Relaxed crystal structures

Ti2TcHg (P4/mmm), relaxed in r2SCAN:
{"group": "P4/mmm", "cell": {"a": 3.178, "c": 6.578}, "sites": [["Ti", "2g", 0, 0, 0.217], ["Tc", "1c", 0.5, 0.5, 0], ["Hg", "1d", 0.5, 0.5, 0.5]]}

Ti2MoCd (P4/mmm), relaxed in r2SCAN:
{"group": "P4/mmm", "cell": {"a": 3.25, "c": 6.526}, "sites": [["Ti", "2g", 0, 0, 0.2168], ["Mo", "1c", 0.5, 0.5, 0], ["Cd", "1d", 0.5, 0.5, 0.5]]}

Ti2NbPb (P4/mmm), relaxed in r2SCAN:
{"group": "P4/mmm", "cell": {"a": 3.46, "c": 6.279}, "sites": [["Ti", "2g", 0, 0, 0.2275], ["Nb", "1c", 0.5, 0.5, 0], ["Pb", "1d", 0.5, 0.5, 0.5]]}

Ti2MoTl (P4/mmm), relaxed in LDA:
{"group": "P4/mmm", "cell": {"a": 3.249, "c": 6.325}, "sites": [["Ti", "2g", 0, 0, 0.2175], ["Mo", "1c", 0.5, 0.5, 0], ["Tl", "1d", 0.5, 0.5, 0.5]]}
